Relaxed crystal structures

CsCl2 (I4/mmm), relaxed in r2SCAN:
{"group": "I4/mmm", "cell": {"a": 4.775, "c": 20.761}, "sites": [["Cs", "4e", 0, 0, 0.1488], ["Cl", "4e", 0, 0, 0.4477], ["Cl", "4e", 0, 0, 0.3152]]}

CsTlCl3 (Fm-3m), relaxed in r2SCAN:
{"group": "Fm-3m", "cell": {"a": 11.172}, "sites": [["Cs", "8c", 0.25, 0.25, 0.25], ["Tl", "4a", 0, 0, 0], ["Tl", "4b", 0.5, 0.5, 0.5], ["Cl", "24e", 0.2333, 0, 0]]}

Cs2TlCl5 (P4/mmm), relaxed in r2SCAN:
{"group": "P4/mmm", "cell": {"a": 7.455, "c": 5.335}, "sites": [["Tl", "1a", 0, 0, 0], ["Cl", "1b", 0, 0, 0.5], ["Cl", "4j", 0.2429, 0.2429, 0], ["Cs", "2e", 0, 0.5, 0.5]]}

Cs2TlICl4 (P4/mmm), relaxed in r2SCAN:
{"group": "P4/mmm", "cell": {"a": 7.705, "c": 5.854}, "sites": [["Tl", "1a", 0, 0, 0], ["I", "1b", 0, 0, 0.5], ["Cl", "4j", 0.237, 0.237, 0], ["Cs", "2e", 0, 0.5, 0.5]]}

Cs2NaBiI6 (I4/m), relaxed in r2SCAN:
{"group": "I4/m", "cell": {"a": 8.556, "c": 12.751}, "sites": [["Bi", "2a", 0, 0, 0], ["Na", "2b", 0, 0, 0.5], ["Cs", "4d", 0, 0.5, 0.25], ["I", "4e", 0, 0, 0.2429], ["I", "8h", 0.3062, 0.1891, 0]]}
